Relaxed structures from a DFT study of AlMeCl2 adsorbed on bare C54-TiSi2(001)

They can include metastable forms and reference structures, such as a clean host or a free molecule. Learned potentials proposed many of the starting structures, and made any amorphous part.

A slab (1 Al, 1 C, 2 Cl, 3 H, 64 Si and 32 Ti atoms), relaxed in rev-vdW-DF2 with the first 48 atoms held:
103
Lattice="12.6175 0 0 -1.7729 12.5619 0 0 0 27.1512" pbc="T T F"
Si 4.99 0.255 5.028
Ti 2.255 0.785 5.028
Si 12.138 1.314 5.028
Si 9.5 1.826 5.028
Ti 6.765 2.355 5.028
Si 4.03 2.885 5.028
Si 1.392 3.396 5.028
Ti 11.275 3.926 5.028
Si 8.541 4.455 5.028
Si 5.902 4.967 5.028
Ti 3.168 5.496 5.028
Si 0.432 6.026 5.028
Si 10.412 6.536 5.028
Ti 7.678 7.066 5.028
Si 4.942 7.595 5.028
Si 2.305 8.107 5.028
Ti -0.43 8.636 5.028
Si 9.453 9.166 5.028
Si 6.814 9.677 5.028
Ti 4.08 10.207 5.028
Si 1.344 10.736 5.028
Si -1.293 11.247 5.028
Ti 8.59 11.777 5.028
Si 5.855 12.306 5.028
Ti 0 0 7.167
Si 9.883 0.53 7.167
Si 7.244 1.041 7.167
Ti 4.51 1.571 7.167
Si 1.775 2.1 7.167
Si 11.755 2.611 7.167
Ti 9.02 3.141 7.167
Si 6.285 3.67 7.167
Si 3.647 4.181 7.167
Ti 0.912 4.71 7.167
Si 10.795 5.24 7.167
Si 8.157 5.751 7.167
Ti 5.422 6.281 7.167
Si 2.688 6.811 7.167
Si 0.049 7.322 7.167
Ti 9.932 7.852 7.167
Si 7.197 8.381 7.167
Si 4.559 8.892 7.167
Ti 1.825 9.421 7.167
Si -0.91 9.951 7.167
Si 9.069 10.462 7.167
Ti 6.334 10.992 7.167
Si 3.6 11.521 7.167
Si 0.961 12.032 7.167
Si 0.921 1.044 9.301
Si 8.262 1.982 9.267
Si 5.241 2.747 9.263
Ti 2.664 3.147 9.299
Si -0.039 3.711 9.306
Si 9.895 4.259 9.326
Si 4.473 5.274 9.341
Si 1.854 5.709 9.331
Ti -0.881 6.285 9.297
Si 6.357 7.313 9.286
Ti 3.626 7.848 9.329
Si 0.921 8.333 9.307
Si 10.885 8.855 9.331
Ti 8.148 9.418 9.294
Si 5.396 9.969 9.303
Si 2.765 10.456 9.34
Si 9.939 11.503 9.317
Ti 6.303 0.009 9.412
Si 3.582 0.584 9.394
Ti 10.833 1.561 9.395
Ti 7.228 4.692 9.382
Si 9.005 6.837 9.362
Ti 0.045 10.974 9.39
Si 7.271 11.971 9.392
Si 6.733 2.331 11.003
Ti 0.367 2.371 11.4
Si 10.259 3.096 11.369
Si -0.394 4.947 11.437
Si 6.769 6.169 11.374
Ti 5.896 8.616 11.412
Ti 10.466 10.177 11.441
Si 11.385 0.074 11.457
Si 3.189 1.927 11.541
Si 2.185 4.361 11.489
Si 4.144 6.525 11.451
Ti 1.42 6.99 11.454
Si 11.29 7.572 11.48
Si 8.601 8.187 11.486
Si 3.158 9.22 11.478
Si 0.556 9.426 11.452
Si 7.789 10.621 11.548
Si 5.263 11.085 11.495
Ti 2.106 11.706 11.455
Si -0.483 12.517 11.455
Ti 8.667 0.769 11.63
Ti 4.895 4.029 11.605
Ti 9.53 5.588 11.568
Si 5.923 0.432 12.204
Al 8.083 3.58 12.827
H 9.881 5.737 13.665
Cl 5.952 3.875 13.854
C 8.947 5.151 13.871
Cl 8.703 1.665 14.022
H 8.195 5.856 14.252
H 9.272 4.514 14.714

A slab (1 Al, 1 C, 2 Cl, 3 H, 64 Si and 32 Ti atoms), relaxed in vdW-DF2 with the first 48 atoms held:
103
Lattice="12.8861 0 0 -1.8106 12.8293 0 0 0 27.729" pbc="T T F"
Si 5.096 0.261 5.135
Ti 2.303 0.802 5.135
Si 12.396 1.342 5.135
Si 9.702 1.865 5.135
Ti 6.909 2.405 5.135
Si 4.116 2.946 5.135
Si 1.421 3.468 5.135
Ti 11.515 4.009 5.135
Si 8.722 4.55 5.135
Si 6.028 5.072 5.135
Ti 3.235 5.613 5.135
Si 0.442 6.154 5.135
Si 10.634 6.676 5.135
Ti 7.841 7.217 5.135
Si 5.048 7.757 5.135
Si 2.354 8.28 5.135
Ti -0.44 8.82 5.135
Si 9.654 9.361 5.135
Si 6.959 9.883 5.135
Ti 4.166 10.424 5.135
Si 1.373 10.964 5.135
Si -1.321 11.486 5.135
Ti 8.773 12.027 5.135
Si 5.979 12.568 5.135
Ti 0 0 7.319
Si 10.093 0.541 7.319
Si 7.399 1.063 7.319
Ti 4.606 1.604 7.319
Si 1.813 2.144 7.319
Si 12.005 2.666 7.319
Ti 9.212 3.207 7.319
Si 6.419 3.749 7.319
Si 3.725 4.27 7.319
Ti 0.931 4.811 7.319
Si 11.025 5.352 7.319
Si 8.331 5.873 7.319
Ti 5.538 6.415 7.319
Si 2.745 6.956 7.319
Si 0.05 7.478 7.319
Ti 10.144 8.019 7.319
Si 7.35 8.559 7.319
Si 4.656 9.081 7.319
Ti 1.864 9.622 7.319
Si -0.929 10.163 7.319
Si 9.262 10.685 7.319
Ti 6.469 11.226 7.319
Si 3.677 11.766 7.319
Si 0.982 12.288 7.319
Si 8.409 2.053 9.45
Si 1.903 5.849 9.437
Si 5.614 10.141 9.441
Si 0.968 1.028 9.48
Si 5.381 2.757 9.48
Si 0.025 3.781 9.509
Si 10.098 4.297 9.499
Ti 7.4 4.776 9.521
Ti -0.894 6.409 9.502
Si 9.249 6.973 9.485
Si 6.518 7.393 9.459
Si 11.075 9.065 9.5
Si 2.732 10.725 9.474
Si 7.463 12.32 9.536
Si 3.676 0.617 9.563
Ti 11.065 1.611 9.575
Ti 2.751 3.2 9.573
Si 4.562 5.412 9.562
Ti 3.753 8.057 9.559
Si 1.001 8.534 9.589
Ti 8.287 9.668 9.589
Ti 0.034 11.176 9.58
Si 10.062 11.778 9.556
Ti 4.622 12.827 9.579
Si 6.898 2.367 11.236
Si 4.134 10.293 11.518
Ti 0.427 2.386 11.588
Si 10.574 3.216 11.584
Si -0.343 4.952 11.643
Si 6.928 6.22 11.569
Ti 1.468 6.979 11.619
Si 11.569 7.91 11.629
Ti 6.183 8.741 11.574
Ti 2.2 11.976 11.646
Si -0.558 12.726 11.645
Si 11.656 0.083 11.739
Ti 9.774 5.682 11.653
Si 4.311 6.684 11.705
Si 8.844 8.09 11.671
Ti 10.732 10.418 11.653
Si 6.623 11.302 11.662
Ti 8.882 0.92 11.844
Ti 5.024 4.117 11.782
Si 0.822 9.538 11.819
Si 3.222 1.615 11.894
Si 2.501 3.808 12.231
Si 6.364 0.003 12.299
Si 8.344 10.049 12.821
Al 8.374 3.635 13.254
H 10.011 5.882 13.849
Cl 6.169 3.887 14.119
Cl 8.999 1.679 14.338
C 9.239 5.198 14.251
H 8.48 5.836 14.708
H 9.773 4.665 15.046

A slab (1 Al, 1 C, 2 Cl, 3 H, 64 Si and 32 Ti atoms), relaxed in optB88-vdW with the first 48 atoms held:
103
Lattice="12.6778 0 0 -1.7814 12.6219 0 0 0 27.2808" pbc="T T F"
Si 5.014 0.257 5.052
Ti 2.265 0.789 5.052
Si 12.195 1.321 5.052
Si 9.545 1.835 5.052
Ti 6.797 2.366 5.052
Si 4.05 2.899 5.052
Si 1.398 3.412 5.052
Ti 11.329 3.945 5.052
Si 8.581 4.476 5.052
Si 5.93 4.99 5.052
Ti 3.183 5.522 5.052
Si 0.434 6.054 5.052
Si 10.462 6.568 5.052
Ti 7.714 7.1 5.052
Si 4.966 7.632 5.052
Si 2.316 8.146 5.052
Ti -0.433 8.677 5.052
Si 9.498 9.21 5.052
Si 6.847 9.723 5.052
Ti 4.099 10.256 5.052
Si 1.351 10.787 5.052
Si -1.299 11.3 5.052
Ti 8.631 11.833 5.052
Si 5.883 12.365 5.052
Ti 0 0 7.201
Si 9.93 0.532 7.201
Si 7.279 1.046 7.201
Ti 4.532 1.578 7.201
Si 1.783 2.11 7.201
Si 11.811 2.623 7.201
Ti 9.063 3.156 7.201
Si 6.315 3.688 7.201
Si 3.665 4.201 7.201
Ti 0.916 4.733 7.201
Si 10.847 5.265 7.201
Si 8.196 5.779 7.201
Ti 5.448 6.311 7.201
Si 2.701 6.843 7.201
Si 0.049 7.357 7.201
Ti 9.98 7.889 7.201
Si 7.231 8.421 7.201
Si 4.581 8.934 7.201
Ti 1.834 9.466 7.201
Si -0.914 9.999 7.201
Si 9.113 10.512 7.201
Ti 6.364 11.045 7.201
Si 3.617 11.576 7.201
Si 0.966 12.089 7.201
Si 0.927 1.046 9.339
Si 8.295 1.989 9.308
Si 5.276 2.762 9.307
Ti 2.681 3.16 9.33
Si -0.038 3.73 9.344
Ti -0.882 6.313 9.338
Si 6.387 7.344 9.324
Si 0.929 8.371 9.347
Ti 8.188 9.464 9.328
Si 5.418 10.025 9.346
Si 3.604 0.6 9.443
Ti 10.88 1.569 9.44
Si 9.933 4.283 9.368
Ti 7.266 4.722 9.412
Si 4.497 5.292 9.379
Si 1.867 5.72 9.37
Si 9.05 6.876 9.402
Ti 3.642 7.885 9.388
Si 10.938 8.894 9.369
Si 2.777 10.513 9.38
Ti 0.047 11.023 9.438
Si 9.989 11.56 9.357
Si 7.309 12.023 9.435
Ti 6.337 -0.001 9.451
Si 6.765 2.325 11.06
Ti 0.349 2.374 11.432
Si 10.302 3.128 11.412
Si 6.798 6.197 11.416
Ti 5.921 8.654 11.441
Si 11.449 0.062 11.506
Si -0.385 4.964 11.481
Si 4.189 6.52 11.49
Ti 1.443 7.009 11.477
Si 11.332 7.613 11.528
Si 8.631 8.236 11.538
Si 3.164 9.319 11.527
Si 0.572 9.438 11.513
Ti 10.523 10.224 11.472
Ti 2.093 11.772 11.494
Si -0.496 12.59 11.505
Si 3.163 1.972 11.614
Ti 4.918 4.033 11.648
Si 2.189 4.333 11.562
Ti 9.572 5.619 11.607
Si 7.853 10.65 11.61
Si 5.366 11.141 11.558
Ti 8.733 0.783 11.668
Si 5.968 0.395 12.242
Al 8.128 3.588 12.894
H 9.918 5.733 13.717
Cl 5.989 3.881 13.906
C 8.983 5.161 13.933
Cl 8.762 1.675 14.073
H 8.237 5.875 14.297
H 9.3 4.541 14.786

A slab (64 Si and 32 Ti atoms), relaxed in vdW-DF2 with the first 48 atoms held:
96
Lattice="12.8861 0 0 -1.8106 12.8293 0 0 0 27.729" pbc="T T F"
Si 5.096 0.261 5.135
Ti 2.303 0.802 5.135
Si 12.396 1.342 5.135
Si 9.702 1.865 5.135
Ti 6.909 2.405 5.135
Si 4.116 2.946 5.135
Si 1.421 3.468 5.135
Ti 11.515 4.009 5.135
Si 8.722 4.55 5.135
Si 6.028 5.072 5.135
Ti 3.235 5.613 5.135
Si 0.442 6.154 5.135
Si 10.634 6.676 5.135
Ti 7.841 7.217 5.135
Si 5.048 7.757 5.135
Si 2.354 8.28 5.135
Ti -0.44 8.82 5.135
Si 9.654 9.361 5.135
Si 6.959 9.883 5.135
Ti 4.166 10.424 5.135
Si 1.373 10.964 5.135
Si -1.321 11.486 5.135
Ti 8.773 12.027 5.135
Si 5.979 12.568 5.135
Ti 0 0 7.319
Si 10.093 0.541 7.319
Si 7.399 1.063 7.319
Ti 4.606 1.604 7.319
Si 1.813 2.144 7.319
Si 12.005 2.666 7.319
Ti 9.212 3.207 7.319
Si 6.419 3.749 7.319
Si 3.725 4.27 7.319
Ti 0.931 4.811 7.319
Si 11.025 5.352 7.319
Si 8.331 5.873 7.319
Ti 5.538 6.415 7.319
Si 2.745 6.956 7.319
Si 0.05 7.478 7.319
Ti 10.144 8.019 7.319
Si 7.35 8.559 7.319
Si 4.656 9.081 7.319
Ti 1.864 9.622 7.319
Si -0.929 10.163 7.319
Si 9.262 10.685 7.319
Ti 6.469 11.226 7.319
Si 3.677 11.766 7.319
Si 0.982 12.288 7.319
Si 3.708 0.574 9.536
Si 0.937 1.027 9.47
Si 8.256 2.179 9.527
Si 5.537 2.657 9.452
Ti 2.772 3.208 9.51
Si -0.033 3.812 9.51
Si 10.241 4.212 9.489
Ti 7.4 4.819 9.517
Si 1.886 5.854 9.468
Si 9.339 6.916 9.494
Si 6.404 7.502 9.466
Si 1.033 8.53 9.477
Si 10.955 9.12 9.494
Si 5.503 10.22 9.478
Ti 0.021 11.224 9.516
Si 10.056 11.828 9.508
Si 7.44 12.245 9.53
Ti 4.624 12.823 9.545
Ti 11.064 1.601 9.568
Si 4.682 5.354 9.561
Ti -0.884 6.433 9.615
Ti 3.727 7.994 9.582
Ti 8.293 9.612 9.609
Si 2.761 10.644 9.561
Si 7.798 7.035 11.405
Si -0.415 8.939 11.379
Ti 0.569 2.421 11.53
Ti 8.679 0.797 11.615
Ti 5.065 3.834 11.618
Si 2.485 4.811 11.605
Ti 9.827 5.534 11.606
Ti 1.516 7.199 11.635
Ti 5.905 8.829 11.598
Ti 10.48 10.499 11.633
Si -0.289 12.735 11.646
Si 11.939 0.233 11.743
Si 3.296 1.802 11.668
Si 10.231 2.99 11.728
Si 7.782 3.411 11.682
Si 2.977 9.474 11.734
Si 4.978 11.23 11.714
Ti 2.357 12.055 11.656
Si -0.015 4.921 11.824
Si 4.592 6.429 11.778
Si 7.499 11.093 11.808
Si 6.196 0.649 12.199
Si 8.466 9.099 12.534
Si 11.865 6.896 12.572
